Relaxed structures from a DFT study of MoP2 (Cmc21)

They can include metastable forms and reference structures, such as a clean host or a free molecule. Learned potentials proposed many of the starting structures, and made any amorphous part.

A crystal (MoP2), relaxed in rev-vdW-DF2:
{"group": "Cmc2_1", "cell": {"a": 3.158, "b": 11.218, "c": 5.005}, "sites": [["Mo", "4a", 0, 0.4067, 0.5016], ["P", "4a", 0, 0.0695, 0.6203], ["P", "4a", 0, 0.2018, 0.3032]]}
